Relaxed surfaces of CuPd5Se8 (C2/m)

Miller indices refer to the conventional cell with roughly a = 12.9 Å, b = 3.8 Å, c = 13.1 Å, beta = 120.6°. A slab's termination, or an adsorbate's site, needn't be the most stable one. Unless it was free, the lattice is the bulk crystal's, which may come from another functional.

A (001) slab (1 Cu, 5 Pd and 8 Se atoms), relaxed in r2SCAN with the first 7 atoms held:
14
Lattice="3.8143 0 0 1.9072 6.4667 0 0 0 23.0918" pbc="T T F"
Se 1.909 2.409 5.792
Pd 3.815 0.748 6.22
Se 3.815 5.61 6.307
Pd 3.814 3.315 7.538
Se 3.814 1.126 8.734
Pd 3.814 5.953 8.893
Se 1.907 4.18 9.177
Se 3.815 2.01 11.417
Se 3.813 5.559 11.466
Pd 1.908 3.706 11.624
Cu 1.899 6.299 12.936
Pd 3.814 2.185 14.163
Se 1.906 3.765 14.17
Se 1.904 0.547 14.569

A (001) slab with H added as an adsorbate (2 Cu, 1 H, 10 Pd and 16 Se atoms), relaxed in r2SCAN with the first 14 atoms held:
29
Lattice="1.9072 6.4667 0 -7.6286 0 0 0 0 23.0918" pbc="T T F"
Se -5.722 0.857 5.802
Se -1.907 0.857 5.802
Pd -3.815 2.523 6.207
Pd 0 2.523 6.207
Se -5.722 4.147 6.262
Se -1.908 4.147 6.262
Cu -3.814 0.055 7.416
Cu 0 0.055 7.416
Se -3.814 2.345 8.726
Se 0 2.345 8.726
Pd -5.721 4.013 8.852
Pd -1.907 4.013 8.852
Se -3.814 5.808 9.131
Se 0 5.808 9.131
Se -1.921 4.469 11.343
Se -0.017 1.441 11.415
Se -3.799 1.451 11.418
Se -5.718 4.343 11.471
Pd -3.817 6.219 11.606
Pd -0.003 6.201 11.574
Pd -0.141 3.465 12.837
Pd -3.669 3.468 12.869
Se -0.012 5.827 14.089
Se -3.798 5.791 14.159
Pd -3.81 0.916 14.304
Pd -0.005 0.917 14.26
Se -1.903 2.565 14.634
Se -5.726 2.43 15.011
H -5.735 1.885 16.387

A (001) slab with O2H added as an adsorbate (2 Cu, 1 H, 2 O, 10 Pd and 16 Se atoms), relaxed in r2SCAN with the first 14 atoms held:
31
Lattice="1.9072 6.4667 0 -7.6286 0 0 0 0 23.0918" pbc="T T F"
Se -5.722 0.857 5.802
Se -1.907 0.857 5.802
Pd -3.815 2.523 6.207
Pd 0 2.523 6.207
Se -5.722 4.147 6.262
Se -1.908 4.147 6.262
Cu -3.814 0.055 7.416
Cu 0 0.055 7.416
Se -3.814 2.345 8.726
Se 0 2.345 8.726
Pd -5.721 4.013 8.852
Pd -1.907 4.013 8.852
Se -3.814 5.808 9.131
Se 0 5.808 9.131
Se 0.003 1.395 11.403
Se -5.702 4.303 11.399
Se -1.92 4.317 11.415
Pd -3.85 6.116 11.63
Pd 0.052 6.107 11.625
Se -3.805 1.243 11.764
Pd 0.006 3.459 12.901
Pd -3.809 3.464 12.958
Pd 0.02 0.909 14.198
Se -3.829 5.782 14.181
Se 0.05 5.784 14.17
Pd -3.796 0.942 14.305
Se -5.781 2.624 14.613
Se -1.796 2.616 14.603
O -3.825 0.568 16.309
O -3.634 1.714 17.088
H -4.542 2.025 17.239

A (001) slab with O2H added as an adsorbate (2 Cu, 1 H, 2 O, 10 Pd and 16 Se atoms), relaxed in r2SCAN with the first 14 atoms held:
31
Lattice="1.9072 6.4667 0 -7.6286 0 0 0 0 23.0918" pbc="T T F"
Se -5.722 0.857 5.802
Se -1.907 0.857 5.802
Pd -3.815 2.523 6.207
Pd 0 2.523 6.207
Se -5.722 4.147 6.262
Se -1.908 4.147 6.262
Cu -3.814 0.055 7.416
Cu 0 0.055 7.416
Se -3.814 2.345 8.726
Se 0 2.345 8.726
Pd -5.721 4.013 8.852
Pd -1.907 4.013 8.852
Se -3.814 5.808 9.131
Se 0 5.808 9.131
Se -1.922 4.457 11.346
Se -0.01 1.433 11.419
Se -3.798 1.453 11.41
Se -5.719 4.348 11.459
Pd -3.806 6.214 11.602
Pd 0.001 6.199 11.581
Pd -0.103 3.466 12.832
Pd -3.71 3.476 12.875
Se 0.026 5.789 14.116
Pd -3.768 0.891 14.243
Pd 0.043 0.912 14.188
Se -3.768 5.779 14.166
Se -1.868 2.557 14.61
Se -5.664 2.43 14.802
O -5.539 2.087 16.651
O -6.444 2.957 17.341
H 0.397 2.395 17.416

A (001) slab (2 Cu, 10 Pd and 16 Se atoms), relaxed in r2SCAN with the first 14 atoms held:
28
Lattice="1.9072 6.4667 0 -7.6286 0 0 0 0 23.0918" pbc="T T F"
Se -5.719 2.409 5.792
Se -1.905 2.409 5.792
Pd -3.813 0.748 6.22
Pd 0.001 0.748 6.22
Se -3.814 5.61 6.307
Se 0.001 5.61 6.307
Pd -3.815 3.315 7.538
Pd -0.001 3.315 7.538
Se -3.814 1.126 8.734
Se 0 1.126 8.734
Pd -3.814 5.953 8.893
Pd 0 5.953 8.893
Se -5.721 4.18 9.177
Se -1.907 4.18 9.177
Se -3.808 2.02 11.425
Se 0.009 2.022 11.413
Se -3.818 5.566 11.466
Se -0.002 5.564 11.461
Pd -5.712 3.716 11.625
Pd -1.903 3.713 11.625
Cu -5.724 6.336 12.91
Cu -1.908 6.295 12.945
Pd -3.781 2.203 14.157
Pd 0.032 2.213 14.163
Se -5.689 3.785 14.17
Se -1.88 3.797 14.17
Se -5.692 0.578 14.576
Se -1.867 0.567 14.569

A (101) slab (3 Cu, 15 Pd and 24 Se atoms), relaxed in r2SCAN with the first 16 atoms held:
42
Lattice="3.8143 0 0 0 22.5866 0 0 0 23.5179" pbc="T T F"
Se 0 17.176 10.024
Se 1.907 11.1 10.317
Se 0 22.513 10.411
Pd 1.907 1.61 11.035
Pd 0 12.8 10.956
Se 0 3.117 11.702
Se 1.907 14.314 11.666
Pd 0 5.661 11.759
Se 0 8.205 11.815
Cu 1.907 16.954 11.759
Se 1.907 19.594 11.852
Pd 1.907 9.712 12.483
Pd 0 21.108 12.562
Se 0 11.395 13.107
Se 1.907 0.222 13.201
Se 0 16.732 13.494
Se 0 5.329 7.129
Se 1.907 17.011 7.317
Pd 1.907 6.886 7.631
Se 0 8.488 7.649
Pd 0 18.58 7.903
Se 1.907 20.144 8.001
Se 1.907 2.451 8.633
Se 0 14.037 8.769
Pd 1.907 22.431 8.799
Pd 0 4.038 9.285
Pd 1.907 15.552 9.429
Cu 0 9.527 9.693
Se 1.907 5.718 9.915
Se 1.907 5.603 13.603
Cu 0 1.794 13.825
Pd 1.907 18.357 14.088
Pd 0 7.284 14.233
Pd 1.907 11.477 14.719
Se 0 19.871 14.749
Se 1.907 8.871 14.885
Se 1.907 13.764 15.517
Pd 0 15.328 15.615
Se 0 2.834 15.869
Pd 1.907 4.435 15.887
Se 1.907 16.897 16.201
Se 0 5.993 16.389

A (101) slab (3 Cu, 15 Pd and 24 Se atoms), relaxed in r2SCAN with the first 24 atoms held:
42
Lattice="3.8143 0 0 0 22.5866 0 0 0 23.5179" pbc="T T F"
Se 0 5.329 5.879
Se 1.907 17.011 6.067
Pd 1.907 6.886 6.381
Se 0 8.488 6.399
Pd 0 18.58 6.653
Se 1.907 20.144 6.751
Se 1.907 2.451 7.383
Se 0 14.037 7.519
Pd 1.907 22.431 7.549
Pd 0 4.038 8.035
Pd 1.907 15.552 8.179
Cu 0 9.527 8.443
Se 1.907 5.718 8.665
Se 0 17.176 8.774
Se 1.907 11.1 9.067
Se 0 22.513 9.161
Pd 0 12.8 9.706
Pd 1.907 1.61 9.785
Se 1.907 14.314 10.416
Se 0 3.117 10.452
Pd 0 5.661 10.509
Cu 1.907 16.954 10.509
Se 0 8.205 10.565
Se 1.907 19.594 10.602
Pd 1.907 9.787 11.238
Pd 0 21.11 11.29
Se 0 11.454 11.896
Se 1.907 0.338 11.984
Se 0 16.655 12.103
Se 1.907 5.621 12.363
Cu 0 1.822 12.646
Pd 1.907 18.324 12.787
Pd 0 7.309 12.979
Pd 1.907 11.507 13.495
Se 0 19.839 13.452
Se 1.907 8.896 13.623
Se 1.907 13.786 14.285
Pd 0 15.343 14.324
Se 0 2.902 14.668
Pd 1.907 4.5 14.671
Se 1.907 16.906 14.891
Se 0 6.061 15.154

A (101) slab with H added as an adsorbate (6 Cu, 1 H, 30 Pd and 48 Se atoms), relaxed in r2SCAN with the first 48 atoms held:
85
Lattice="7.6286 0 0 0 22.5866 0 0 0 23.5179" pbc="T T F"
Se 0 5.329 5.879
Se 3.814 5.329 5.879
Se 1.907 17.011 6.067
Se 5.721 17.011 6.067
Pd 1.907 6.886 6.381
Pd 5.721 6.886 6.381
Se 0 8.488 6.399
Se 3.814 8.488 6.399
Pd 0 18.58 6.653
Pd 3.814 18.58 6.653
Se 1.907 20.144 6.751
Se 5.721 20.144 6.751
Se 1.907 2.451 7.383
Se 5.721 2.451 7.383
Se 0 14.037 7.519
Se 3.814 14.037 7.519
Pd 1.907 22.431 7.549
Pd 5.721 22.431 7.549
Pd 0 4.038 8.035
Pd 3.814 4.038 8.035
Pd 1.907 15.552 8.179
Pd 5.721 15.552 8.179
Cu 0 9.527 8.443
Cu 3.814 9.527 8.443
Se 1.907 5.718 8.665
Se 5.721 5.718 8.665
Se 0 17.176 8.774
Se 3.814 17.176 8.774
Se 1.907 11.1 9.067
Se 5.721 11.1 9.067
Se 0 22.513 9.161
Se 3.814 22.513 9.161
Pd 0 12.8 9.706
Pd 3.814 12.8 9.706
Pd 1.907 1.61 9.785
Pd 5.721 1.61 9.785
Se 1.907 14.314 10.416
Se 5.721 14.314 10.416
Se 0 3.117 10.452
Se 3.814 3.117 10.452
Pd 0 5.661 10.509
Pd 3.814 5.661 10.509
Cu 1.907 16.954 10.509
Cu 5.721 16.954 10.509
Se 0 8.205 10.565
Se 3.814 8.205 10.565
Se 1.907 19.594 10.602
Se 5.721 19.594 10.602
Pd 1.911 9.778 11.236
Pd 5.717 9.778 11.236
Pd 0 21.126 11.309
Pd 3.814 21.07 11.29
Se 0 11.442 11.896
Se 3.814 11.449 11.9
Se 2.096 0.365 11.997
Se 5.532 0.365 11.997
Se 0 16.647 12.095
Se 3.814 16.632 12.09
Se 1.9 5.586 12.327
Se 5.729 5.586 12.327
Cu 3.814 2.005 12.726
Pd 1.906 18.315 12.785
Pd 5.722 18.315 12.785
Cu 0 0.854 12.905
Pd 0 7.285 12.966
Pd 3.814 7.258 12.986
Pd 1.905 11.495 13.493
Pd 5.723 11.495 13.493
Se 3.814 19.814 13.471
Se 0 19.85 13.452
Se 1.91 8.87 13.618
Se 5.718 8.87 13.618
Se 1.906 13.763 14.317
Se 5.722 13.763 14.317
Pd 0 15.323 14.324
Pd 3.814 15.323 14.325
Se 0 2.746 14.421
Pd 1.925 4.422 14.718
Pd 5.704 4.422 14.718
Se 3.814 2.854 14.853
Se 1.906 16.889 14.879
Se 5.722 16.889 14.879
Se 0 6.005 15.11
Se 3.814 5.956 15.158
H 0 2.045 15.716

A (101) slab with H added as an adsorbate (6 Cu, 1 H, 30 Pd and 48 Se atoms), relaxed in r2SCAN with the first 48 atoms held:
85
Lattice="7.6286 0 0 0 22.5866 0 0 0 23.5179" pbc="T T F"
Se 0 5.329 5.879
Se 3.814 5.329 5.879
Se 1.907 17.011 6.067
Se 5.721 17.011 6.067
Pd 1.907 6.886 6.381
Pd 5.721 6.886 6.381
Se 0 8.488 6.399
Se 3.814 8.488 6.399
Pd 0 18.58 6.653
Pd 3.814 18.58 6.653
Se 1.907 20.144 6.751
Se 5.721 20.144 6.751
Se 1.907 2.451 7.383
Se 5.721 2.451 7.383
Se 0 14.037 7.519
Se 3.814 14.037 7.519
Pd 1.907 22.431 7.549
Pd 5.721 22.431 7.549
Pd 0 4.038 8.035
Pd 3.814 4.038 8.035
Pd 1.907 15.552 8.179
Pd 5.721 15.552 8.179
Cu 0 9.527 8.443
Cu 3.814 9.527 8.443
Se 1.907 5.718 8.665
Se 5.721 5.718 8.665
Se 0 17.176 8.774
Se 3.814 17.176 8.774
Se 1.907 11.1 9.067
Se 5.721 11.1 9.067
Se 0 22.513 9.161
Se 3.814 22.513 9.161
Pd 0 12.8 9.706
Pd 3.814 12.8 9.706
Pd 1.907 1.61 9.785
Pd 5.721 1.61 9.785
Se 1.907 14.314 10.416
Se 5.721 14.314 10.416
Se 0 3.117 10.452
Se 3.814 3.117 10.452
Pd 0 5.661 10.509
Pd 3.814 5.661 10.509
Cu 1.907 16.954 10.509
Cu 5.721 16.954 10.509
Se 0 8.205 10.565
Se 3.814 8.205 10.565
Se 1.907 19.594 10.602
Se 5.721 19.594 10.602
Pd 1.931 9.791 11.248
Pd 5.698 9.791 11.248
Pd 0 21.113 11.291
Pd 3.814 21.112 11.289
Se 0 11.39 11.736
Se 1.908 0.332 11.988
Se 5.72 0.332 11.988
Se 3.814 11.474 12.004
Se 0 16.642 12.114
Se 3.814 16.652 12.108
Se 1.894 5.603 12.369
Se 5.735 5.603 12.369
Cu 0 1.82 12.645
Cu 3.814 1.833 12.638
Pd 1.908 18.324 12.785
Pd 5.721 18.324 12.785
Pd 0 7.273 12.995
Pd 3.814 7.292 12.972
Se 0 19.841 13.45
Se 3.814 19.841 13.449
Se 1.864 8.864 13.618
Se 5.764 8.864 13.618
Pd 1.563 11.469 13.652
Pd 6.066 11.469 13.652
Pd 3.814 15.325 14.328
H 0 11.446 14.417
Se 1.874 13.782 14.395
Se 5.755 13.782 14.395
Pd 0 15.36 14.385
Se 0 2.884 14.676
Se 3.814 2.888 14.672
Pd 1.907 4.485 14.683
Pd 5.722 4.485 14.683
Se 1.924 16.907 14.881
Se 5.704 16.907 14.881
Se 3.814 6.054 15.15
Se 0 6.037 15.175

A (101) slab with O2H added as an adsorbate (6 Cu, 1 H, 2 O, 30 Pd and 48 Se atoms), relaxed in r2SCAN with the first 48 atoms held:
87
Lattice="7.6286 0 0 0 22.5866 0 0 0 23.5179" pbc="T T F"
Se 0 5.329 5.879
Se 3.814 5.329 5.879
Se 1.907 17.011 6.067
Se 5.721 17.011 6.067
Pd 1.907 6.886 6.381
Pd 5.721 6.886 6.381
Se 0 8.488 6.399
Se 3.814 8.488 6.399
Pd 0 18.58 6.653
Pd 3.814 18.58 6.653
Se 1.907 20.144 6.751
Se 5.721 20.144 6.751
Se 1.907 2.451 7.383
Se 5.721 2.451 7.383
Se 0 14.037 7.519
Se 3.814 14.037 7.519
Pd 1.907 22.431 7.549
Pd 5.721 22.431 7.549
Pd 0 4.038 8.035
Pd 3.814 4.038 8.035
Pd 1.907 15.552 8.179
Pd 5.721 15.552 8.179
Cu 0 9.527 8.443
Cu 3.814 9.527 8.443
Se 1.907 5.718 8.665
Se 5.721 5.718 8.665
Se 0 17.176 8.774
Se 3.814 17.176 8.774
Se 1.907 11.1 9.067
Se 5.721 11.1 9.067
Se 0 22.513 9.161
Se 3.814 22.513 9.161
Pd 0 12.8 9.706
Pd 3.814 12.8 9.706
Pd 1.907 1.61 9.785
Pd 5.721 1.61 9.785
Se 1.907 14.314 10.416
Se 5.721 14.314 10.416
Se 0 3.117 10.452
Se 3.814 3.117 10.452
Pd 0 5.661 10.509
Pd 3.814 5.661 10.509
Cu 1.907 16.954 10.509
Cu 5.721 16.954 10.509
Se 0 8.205 10.565
Se 3.814 8.205 10.565
Se 1.907 19.594 10.602
Se 5.721 19.594 10.602
Pd 1.912 9.787 11.242
Pd 5.716 9.787 11.242
Pd 0 21.118 11.287
Pd 3.814 21.113 11.289
Se 0 11.422 11.787
Se 1.913 0.339 11.99
Se 5.715 0.339 11.99
Se 3.814 11.493 12.052
Se 0 16.7 12.088
Se 3.814 16.717 12.088
Se 1.912 5.602 12.369
Se 5.717 5.602 12.369
Cu 0 1.811 12.649
Cu 3.814 1.845 12.645
Pd 1.904 18.35 12.801
Pd 5.725 18.35 12.801
Pd 0 7.286 12.965
Pd 3.814 7.27 12.984
Se 0 19.866 13.46
Se 3.814 19.861 13.466
Se 1.918 8.859 13.607
Se 5.71 8.859 13.607
Pd 1.875 11.477 13.614
Pd 5.754 11.477 13.614
Se 1.919 13.928 13.747
Se 5.71 13.928 13.747
Pd 0 15.364 14.275
Pd 3.814 15.394 14.256
Se 0 2.898 14.667
Se 3.814 2.899 14.68
Pd 1.908 4.495 14.69
Pd 5.72 4.495 14.69
O 0 11.447 14.729
Se 1.898 16.912 14.91
Se 5.731 16.912 14.91
Se 0 6.066 15.157
Se 3.814 6.054 15.176
H 0 9.86 15.756
O 0 10.803 15.993

A (101) slab with O2H added as an adsorbate (6 Cu, 1 H, 2 O, 30 Pd and 48 Se atoms), relaxed in r2SCAN with the first 48 atoms held:
87
Lattice="7.6286 0 0 0 22.5866 0 0 0 23.5179" pbc="T T F"
Se 0 5.329 5.879
Se 3.814 5.329 5.879
Se 1.907 17.011 6.067
Se 5.721 17.011 6.067
Pd 1.907 6.886 6.381
Pd 5.721 6.886 6.381
Se 0 8.488 6.399
Se 3.814 8.488 6.399
Pd 0 18.58 6.653
Pd 3.814 18.58 6.653
Se 1.907 20.144 6.751
Se 5.721 20.144 6.751
Se 1.907 2.451 7.383
Se 5.721 2.451 7.383
Se 0 14.037 7.519
Se 3.814 14.037 7.519
Pd 1.907 22.431 7.549
Pd 5.721 22.431 7.549
Pd 0 4.038 8.035
Pd 3.814 4.038 8.035
Pd 1.907 15.552 8.179
Pd 5.721 15.552 8.179
Cu 0 9.527 8.443
Cu 3.814 9.527 8.443
Se 1.907 5.718 8.665
Se 5.721 5.718 8.665
Se 0 17.176 8.774
Se 3.814 17.176 8.774
Se 1.907 11.1 9.067
Se 5.721 11.1 9.067
Se 0 22.513 9.161
Se 3.814 22.513 9.161
Pd 0 12.8 9.706
Pd 3.814 12.8 9.706
Pd 1.907 1.61 9.785
Pd 5.721 1.61 9.785
Se 1.907 14.314 10.416
Se 5.721 14.314 10.416
Se 0 3.117 10.452
Se 3.814 3.117 10.452
Pd 0 5.661 10.509
Pd 3.814 5.661 10.509
Cu 1.907 16.954 10.509
Cu 5.721 16.954 10.509
Se 0 8.205 10.565
Se 3.814 8.205 10.565
Se 1.907 19.594 10.602
Se 5.721 19.594 10.602
Pd 5.723 9.781 11.242
Pd 1.903 9.803 11.256
Pd 3.819 21.113 11.29
Pd 7.627 21.118 11.287
Se 7.614 11.44 11.863
Se 1.91 0.335 11.989
Se 5.718 0.335 11.989
Se 3.865 11.507 11.979
Se 3.828 16.705 12.095
Se 7.627 16.678 12.083
Se 1.898 5.588 12.363
Se 5.705 5.599 12.362
Cu 0.002 1.825 12.64
Cu 3.813 1.839 12.642
Pd 1.911 18.348 12.784
Pd 5.735 18.337 12.802
Pd 0.002 7.291 12.964
Pd 3.79 7.266 12.964
Se 0.003 19.861 13.456
Se 3.826 19.856 13.461
Se 5.671 8.821 13.588
Se 1.932 8.876 13.601
Pd 2.035 11.524 13.6
Se 1.98 13.976 13.592
Pd 5.674 11.439 13.673
Pd 0.02 15.335 14.298
Pd 3.859 15.394 14.296
Se 5.716 13.807 14.404
Se 3.809 2.885 14.68
Se 7.619 2.886 14.672
Pd 1.9 4.483 14.681
Pd 5.714 4.487 14.675
Se 1.919 16.922 14.868
Se 5.771 16.903 14.924
Se 7.623 6.053 15.143
Se 3.804 6.044 15.157
O 6.964 10.934 15.205
O 0.582 11.62 15.273
H 0.332 12.553 15.421

A (101) slab (6 Cu, 30 Pd and 48 Se atoms), relaxed in r2SCAN with the first 48 atoms held:
84
Lattice="7.6286 0 0 0 22.5866 0 0 0 23.5179" pbc="T T F"
Se 0 5.329 5.879
Se 3.814 5.329 5.879
Se 1.907 17.011 6.067
Se 5.721 17.011 6.067
Pd 1.907 6.886 6.381
Pd 5.721 6.886 6.381
Se 0 8.488 6.399
Se 3.814 8.488 6.399
Pd 0 18.58 6.653
Pd 3.814 18.58 6.653
Se 1.907 20.144 6.751
Se 5.721 20.144 6.751
Se 1.907 2.451 7.383
Se 5.721 2.451 7.383
Se 0 14.037 7.519
Se 3.814 14.037 7.519
Pd 1.907 22.431 7.549
Pd 5.721 22.431 7.549
Pd 0 4.038 8.035
Pd 3.814 4.038 8.035
Pd 1.907 15.552 8.179
Pd 5.721 15.552 8.179
Cu 0 9.527 8.443
Cu 3.814 9.527 8.443
Se 1.907 5.718 8.665
Se 5.721 5.718 8.665
Se 0 17.176 8.774
Se 3.814 17.176 8.774
Se 1.907 11.1 9.067
Se 5.721 11.1 9.067
Se 0 22.513 9.161
Se 3.814 22.513 9.161
Pd 0 12.8 9.706
Pd 3.814 12.8 9.706
Pd 1.907 1.61 9.785
Pd 5.721 1.61 9.785
Se 1.907 14.314 10.416
Se 5.721 14.314 10.416
Se 0 3.117 10.452
Se 3.814 3.117 10.452
Pd 0 5.661 10.509
Pd 3.814 5.661 10.509
Cu 1.907 16.954 10.509
Cu 5.721 16.954 10.509
Se 0 8.205 10.565
Se 3.814 8.205 10.565
Se 1.907 19.594 10.602
Se 5.721 19.594 10.602
Pd 1.907 9.79 11.239
Pd 5.722 9.788 11.238
Pd 0 21.113 11.289
Pd 3.814 21.113 11.289
Se 0 11.457 11.897
Se 3.814 11.458 11.898
Se 1.907 0.335 11.989
Se 5.722 0.336 11.989
Se -0.001 16.654 12.101
Se 3.815 16.653 12.101
Se 1.907 5.622 12.364
Se 5.721 5.622 12.364
Cu 3.816 1.832 12.639
Cu 7.627 1.828 12.645
Pd 1.907 18.325 12.786
Pd 5.722 18.326 12.785
Pd 0 7.312 12.977
Pd 3.814 7.313 12.977
Se 3.814 19.843 13.45
Pd 1.91 11.519 13.491
Pd 5.719 11.514 13.492
Se 0 19.843 13.45
Se 1.907 8.902 13.621
Se 5.721 8.902 13.621
Se 1.908 13.788 14.302
Se 5.722 13.786 14.305
Pd 0 15.345 14.327
Pd 3.816 15.346 14.328
Se -0.001 2.906 14.667
Se 3.814 2.906 14.664
Pd 1.907 4.504 14.672
Pd 5.721 4.504 14.671
Se 1.908 16.91 14.89
Se 5.722 16.914 14.889
Se 0 6.067 15.154
Se 3.814 6.067 15.154
